Relaxed structures from a DFT study of an O vacancy near the interface of amorphous SiO2 on amorphous InGaZnO4 (model 2)

They can include metastable forms and reference structures, such as a clean host or a free molecule. Learned potentials proposed many of the starting structures, and made any amorphous part.

A reaction's end (Ga20H2In20O149Si35Zn20), relaxed in HSE06:
246
Lattice="11 0 0 0 11 0 0 0 26.7144" pbc="T T T"
In 8.328 5.682 0.04
O 6.942 1.39 0.117
In 0.001 9.036 0.082
O 3.53 9.072 0.126
Zn 9.001 1.134 0.199
O 7.218 3.884 0.512
Zn 10.686 3.507 0.623
O 6.712 6.867 0.728
Zn 5.873 0.094 0.947
O 6.819 9.435 0.915
O 9.745 10.547 0.98
Ga 2.542 10.54 1.107
Zn 2.687 7.583 1.235
O 9.789 7.854 1.351
O 9.477 2.381 1.738
Zn 2.316 2.593 1.728
O 3.984 6.273 1.716
O 4.227 0.026 1.806
O 1.465 9.186 1.812
O 0.955 4.083 2.033
O 9.037 5.325 2.042
O 1.625 0.871 2.147
Zn 10.731 6.517 2.317
In 8.518 9.226 2.269
Zn 10.545 0.755 2.425
In 7.888 3.427 2.581
In 5.747 6.667 2.596
O 1.509 6.841 2.938
O 3.504 3.362 2.965
In 2.87 5.284 3.214
O 6.589 2.023 3.377
O 7.474 7.645 3.456
Ga 4.547 10.278 3.49
O 8.924 10.814 3.533
O 6.755 5.079 3.643
Ga 1.625 8.596 3.638
O 3.52 8.776 3.734
Ga 8.499 5.981 3.792
O 6.343 10.196 3.779
In 0.088 3.635 3.854
Zn 4.792 2.417 4.016
Zn 1.898 0.822 4.247
O 0.152 1.653 4.224
Ga 7.35 0.669 4.405
O 9.14 4.048 4.354
O 4.45 6.287 4.425
O 10.089 6.686 4.38
O 3.838 0.644 4.504
O 0.907 10.017 4.619
Zn 10.081 0.121 5.144
O 1.555 4.662 5.086
Zn 6.87 8.69 5.127
Ga 5.734 5.163 5.33
Ga 3.707 7.738 5.463
O 1.775 7.798 5.543
O 8.597 1.337 5.631
O 4.556 3.681 5.583
O 5.012 9.031 5.985
In 0.245 6.364 6.095
O 6.633 6.744 6.148
O 8.293 9.568 6.124
Ga 2.77 3.64 6.153
O 6.138 0.976 6.256
O 2.362 1.827 6.312
In 8.983 3.243 6.364
O 7.034 4.239 6.406
In 4.274 0.099 6.529
Ga 1.087 9.504 6.472
O 10.992 10.999 6.921
O 9.533 5.322 7.023
O 3.931 6.698 7.035
Zn 7.827 0.381 7.277
Zn 6.138 2.703 7.266
O 10.851 3.037 7.309
Ga 7.737 5.81 7.322
O 2.683 9.9 7.282
Ga 0.868 1.522 7.417
Zn 5.531 7.742 7.499
O 10.87 8.349 7.457
Ga 9.05 8.846 7.591
O 2.8 4.141 7.906
O 8.028 2.265 8.112
O 1.019 6.105 8.16
Ga 2.929 5.976 8.369
O 8.278 7.378 8.37
Zn 10.868 4.544 8.539
O 4.383 0.617 8.611
O 8.357 10.118 8.798
Zn 3.298 2.522 8.896
O 5.379 3.083 8.996
O 1.579 1.55 9.116
O 7.13 5.306 9.051
O 5.426 8.724 9.073
Ga 0.632 7.812 9.239
In 3.555 9.687 9.176
O 2.536 7.743 9.53
Ga 8.586 2.721 9.784
O 4.133 5.775 9.812
Ga 8.691 6.152 9.838
Ga 5.619 4.673 9.899
O 9.474 4.392 10.001
Zn 9.804 10.592 10.04
O 0.443 9.554 10.068
O 9.918 1.52 10.203
O 10.346 7.022 10.32
In 7.04 8.975 10.296
In 5.307 1.361 10.384
Ga 0.623 2.054 10.583
O 3.708 2.605 10.868
O 1.03 3.817 11.039
O 7.34 2.166 11.078
O 3.459 10.518 11.065
Ga 3.653 7.059 11.156
O 7.865 7.137 11.189
O 6.096 10.646 11.278
O 8.712 9.726 11.55
Ga 2.779 3.856 11.72
O 5.928 4.755 11.72
In 1.541 10.096 11.736
O 5.248 7.856 11.911
O 0.888 1.086 12.121
Zn 10.895 5.01 12.168
In 9.662 7.923 12.237
O 3.03 5.628 12.253
O 2.611 8.204 12.263
In 7.621 0.414 12.42
Zn 6.913 3.393 12.651
In 6.658 6.417 12.765
In 4.347 9.617 12.765
Zn 1.266 6.993 13.088
O 0.271 9.011 13.332
O 6.199 1.83 13.483
O 2.63 3.394 13.499
O 8.052 4.726 13.555
O 10.397 3.596 13.675
O 8.971 0.748 13.838
O 8.228 7.497 13.845
O 2.423 10.432 13.78
In 0.936 2.133 13.875
O 5.58 10.473 14.158
In 3.419 5.112 14.283
O 5.263 6.191 14.408
Si 1.118 9.836 14.487
Si 9.151 4.126 14.602
Si 5.621 0.978 14.741
O 0.145 0.051 14.969
O 2.103 6.542 15.021
Si 9.509 10.984 15.119
O 4.177 1.521 15.239
Si 8.155 8.103 15.347
O 8.924 9.502 15.277
O 8.343 3.017 15.453
O 4.008 8.201 15.608
O 1.641 2.37 15.727
Si 5.285 7.21 15.694
O 6.577 8.136 15.729
O 9.771 5.106 15.758
O 1.428 8.939 15.784
O 6.616 1.132 16.027
Si 2.491 7.763 16.03
Si 3.168 2.391 16.124
O 3.859 3.976 16.146
O 9.188 0.76 16.489
Si 7.994 1.839 16.492
O 8.81 7.298 16.568
H 1.15 4.402 16.741
O 5.099 6.199 16.946
Si 9.329 5.881 17.114
H 1.366 4.953 17.186
Si 4.647 4.721 17.413
O 2.525 7.468 17.603
O 3.181 1.959 17.669
O 5.908 3.847 17.82
O 8.184 5.071 17.91
O 7.976 2.41 18
O 10.477 6.202 18.201
O 0.771 0.781 18.42
Si 7.375 3.811 18.504
O 3.663 4.819 18.661
Si 2.049 1.759 18.794
Si 2.57 7.899 19.163
O 1.433 3.162 19.295
O 9.891 9.776 19.273
O 2.976 9.439 19.4
Si 10.879 0.051 19.573
Si 10.848 6.549 19.741
O 1.137 7.51 19.765
O 2.932 1.049 19.955
O 3.657 7.047 19.978
O 7.326 3.841 20.109
Si 3.81 5.461 20.146
O 9.95 1.137 20.356
O 0.136 5.137 20.5
O 9.718 7.441 20.494
Si 2.582 10.573 20.498
Si 9.319 9.004 20.624
O 0.987 10.503 20.631
Si 1.279 3.994 20.671
O 5.263 5.268 20.745
O 2.663 4.762 21.031
O 7.729 9.066 20.975
Si 6.489 4.444 21.359
Si 9.416 0.605 21.799
O 1.012 2.885 21.81
O 9.848 9.998 21.847
O 7.798 0.547 21.91
O 3.235 10.406 21.934
O 5.856 3.256 22.244
O 7.382 5.453 22.209
Si 7.28 10.02 22.239
O 5.694 9.877 22.329
O 10.051 1.542 22.942
Si 4.418 10.591 22.993
Si 0.472 2.282 23.196
O 4.84 1.107 23.328
O 9.634 4.996 23.402
O 8.803 7.396 23.365
Si 8.264 5.868 23.494
Si 5.284 2.623 23.593
O 7.881 9.734 23.725
O 1.385 1.228 24.035
O 3.938 3.358 24.17
O 0.477 3.493 24.245
O 0.943 6.013 24.297
Si 8.884 8.643 24.395
O 3.917 9.91 24.355
Si 10.779 4.906 24.509
O 6.434 2.78 24.732
O 3.224 7.359 24.796
O 7.524 5.602 24.872
O 10.321 9.127 24.86
Si 2.069 6.386 25.395
Si 4.012 8.663 25.365
O 5.591 8.318 25.464
Si 1.202 1.282 25.66
Si 3.456 3.527 25.701
O 8.169 8.142 25.791
O 2.78 4.975 25.904
O 10.209 4.914 26.045
O 10.779 1.835 26.186
O 2.361 2.391 26.25
O 1.542 10.83 26.266
Si 6.34 2.85 26.352
Si 6.753 8.217 26.549
O 4.746 3.154 26.648
O 1.327 7.154 26.602

A reaction's end (Ga20H2In20O149Si35Zn20), relaxed in HSE06:
246
Lattice="11 0 0 0 11 0 0 0 26.7144" pbc="T T T"
In 8.35 5.71 0.027
In 0 9.076 0.051
O 3.54 9.087 0.128
Zn 9.011 1.182 0.219
O 6.958 1.427 0.153
O 7.225 3.921 0.523
Zn 10.723 3.535 0.6
O 6.725 6.886 0.71
Zn 5.881 0.107 0.933
O 6.836 9.46 0.886
O 9.756 10.587 0.978
Ga 2.548 10.557 1.106
Zn 2.683 7.601 1.222
O 9.783 7.895 1.308
Zn 2.361 2.585 1.732
O 3.99 6.287 1.675
O 4.232 0.075 1.788
O 9.517 2.435 1.755
O 1.461 9.207 1.799
O 1.008 4.095 1.998
O 9.068 5.362 2.026
O 1.64 0.883 2.16
Zn 10.746 6.586 2.281
In 8.53 9.274 2.253
Zn 10.572 0.774 2.43
In 7.91 3.474 2.586
In 5.751 6.689 2.566
O 1.524 6.868 2.926
O 3.545 3.379 2.952
In 2.881 5.293 3.166
O 6.617 2.082 3.398
O 7.481 7.695 3.409
Ga 4.566 10.336 3.474
O 8.932 10.867 3.528
O 6.782 5.122 3.63
Ga 1.655 8.644 3.621
O 3.557 8.818 3.682
In 0.081 3.642 3.781
Ga 8.509 6.034 3.766
O 6.364 10.266 3.756
Zn 4.82 2.459 4.034
O 0.15 1.682 4.222
Zn 1.908 0.872 4.292
O 10.088 6.795 4.311
Ga 7.376 0.728 4.419
O 9.173 4.116 4.362
O 4.482 6.318 4.373
O 3.861 0.679 4.523
O 0.913 10.059 4.608
O 1.568 4.674 5.026
Zn 10.074 0.147 5.146
Zn 6.918 8.744 5.072
Ga 5.761 5.222 5.331
Ga 3.75 7.771 5.407
O 1.832 7.86 5.482
O 4.576 3.731 5.585
O 8.625 1.421 5.653
In 0.307 6.396 5.929
O 5.048 9.07 5.937
Ga 2.781 3.68 6.133
O 6.72 6.806 6.089
O 8.325 9.639 6.079
O 6.168 1.032 6.261
O 2.303 1.89 6.266
In 9.014 3.324 6.404
O 7.057 4.308 6.419
In 4.334 0.088 6.525
Ga 1.084 9.544 6.454
O 10.992 0.046 6.914
O 4.065 6.686 6.945
O 9.575 5.399 6.96
O 2.696 9.908 7.249
Zn 7.858 0.474 7.288
Zn 6.164 2.773 7.261
Ga 7.809 5.912 7.319
Ga 0.849 1.58 7.416
Zn 5.61 7.795 7.434
O 10.849 8.393 7.419
O 10.837 3.113 7.475
Ga 9.027 8.884 7.56
O 1.226 6.196 7.823
O 2.844 4.137 7.906
O 8.047 2.337 8.182
Ga 3.044 6.002 8.279
O 8.197 7.484 8.4
Zn 10.988 4.772 8.457
O 4.397 0.615 8.597
O 8.308 10.173 8.76
Zn 3.294 2.506 8.884
O 5.395 3.116 8.998
O 7.243 5.264 9.02
O 5.37 8.742 9.012
O 1.635 1.403 9.072
Ga 0.588 7.664 9.111
In 3.51 9.687 9.151
O 2.489 7.697 9.513
O 4.229 5.836 9.742
O 10.491 6.262 9.712
Ga 8.572 2.643 9.909
Ga 5.683 4.707 9.873
Ga 8.67 6.018 9.983
Zn 9.729 10.576 10.037
O 9.96 1.466 10.162
In 6.994 8.992 10.189
O 0.145 9.232 10.193
In 5.345 1.387 10.33
Ga 0.702 1.862 10.559
O 9.112 4.255 10.703
O 3.684 2.516 10.855
O 1.035 3.628 10.994
O 3.238 10.381 11.044
O 7.284 2.02 11.141
Ga 3.589 7 11.136
O 7.843 7.199 11.161
O 5.906 10.591 11.259
O 8.52 9.851 11.528
Ga 2.749 3.756 11.733
O 6.035 4.755 11.685
In 1.388 9.852 11.764
H 10.55 7.056 11.912
O 5.149 7.845 11.911
Zn 10.545 4.404 12.043
O 0.84 0.898 12.127
O 3.164 5.495 12.208
O 2.478 8.041 12.272
In 9.415 8.23 12.39
In 7.354 0.334 12.567
Zn 7.026 3.404 12.637
In 6.58 6.449 12.739
In 4.284 9.633 12.7
H 0.446 5.461 13.096
Zn 1.185 6.931 13.184
O 2.596 3.321 13.513
O 0.262 8.882 13.526
O 6.184 1.931 13.594
O 10.273 3.227 13.719
O 8.123 4.673 13.667
O 2.409 10.348 13.815
O 8.82 0.414 13.928
In 0.969 1.968 13.897
O 8.058 7.574 13.877
O 5.583 10.533 14.057
In 3.381 5.081 14.269
O 5.252 6.198 14.425
Si 1.131 9.782 14.595
Si 9.154 3.933 14.686
Si 5.576 1 14.776
O 0.117 10.995 15.024
O 2.108 6.5 15.115
Si 9.48 10.822 15.229
O 4.114 1.479 15.26
Si 8.111 8.002 15.448
O 9.057 9.292 15.511
O 8.274 2.897 15.561
O 4.005 8.191 15.649
Si 5.275 7.195 15.731
O 1.606 2.369 15.757
O 9.911 4.854 15.817
O 6.551 8.147 15.858
O 1.463 8.93 15.914
O 6.539 1.016 16.089
Si 3.132 2.386 16.147
Si 2.51 7.727 16.108
O 3.842 3.959 16.161
O 8.703 6.973 16.505
O 9.125 0.629 16.571
Si 7.923 1.699 16.573
O 5.097 6.168 16.966
Si 9.401 5.671 17.124
Si 4.65 4.692 17.43
O 3.171 1.946 17.688
O 2.574 7.42 17.674
O 5.929 3.84 17.828
O 8.332 4.84 17.99
O 7.863 2.228 18.093
O 10.539 6.158 18.162
O 0.753 0.759 18.411
Si 7.372 3.685 18.554
O 3.666 4.792 18.677
Si 2.019 1.747 18.792
Si 2.576 7.876 19.223
O 1.396 3.159 19.265
O 9.867 9.757 19.253
O 2.996 9.415 19.454
Si 10.861 0.025 19.562
Si 10.847 6.529 19.718
O 1.116 7.515 19.782
O 2.892 1.045 19.964
O 3.631 7.008 20.059
O 7.304 3.762 20.153
Si 3.801 5.419 20.171
O 9.941 1.115 20.35
O 9.682 7.412 20.434
O 0.13 5.129 20.498
Si 2.562 10.568 20.515
Si 9.29 8.976 20.598
O 0.967 10.469 20.617
Si 1.256 3.969 20.658
O 5.258 5.23 20.757
O 2.654 4.7 21.039
O 7.701 9.045 20.953
Si 6.483 4.416 21.382
Si 9.403 0.577 21.788
O 0.975 2.848 21.783
O 9.824 9.965 21.826
O 7.784 0.53 21.885
O 3.2 10.445 21.963
O 7.382 5.444 22.203
Si 7.254 10.008 22.212
O 5.853 3.241 22.278
O 5.664 9.885 22.302
O 10.04 1.504 22.94
Si 4.405 10.598 23.001
Si 0.455 2.261 23.183
O 8.812 7.4 23.34
O 4.846 1.099 23.372
O 9.645 5.004 23.377
Si 8.273 5.871 23.477
Si 5.285 2.618 23.626
O 7.852 9.722 23.698
O 1.379 1.224 24.031
O 3.939 3.363 24.187
O 0.47 3.487 24.216
O 0.957 6.011 24.281
Si 8.88 8.652 24.364
O 3.905 9.903 24.355
Si 10.788 4.907 24.484
O 6.436 2.789 24.761
O 3.234 7.354 24.807
O 10.31 9.161 24.829
O 7.543 5.607 24.861
Si 2.067 6.39 25.394
Si 4.016 8.665 25.368
O 5.597 8.329 25.454
Si 1.203 1.291 25.655
Si 3.456 3.536 25.715
O 8.176 8.147 25.763
O 2.765 4.976 25.914
O 10.222 4.924 26.021
O 10.785 1.855 26.181
O 2.37 2.386 26.249
O 1.536 10.838 26.267
Si 6.344 2.879 26.378
Si 6.766 8.234 26.531
O 1.317 7.171 26.588
O 4.747 3.177 26.668
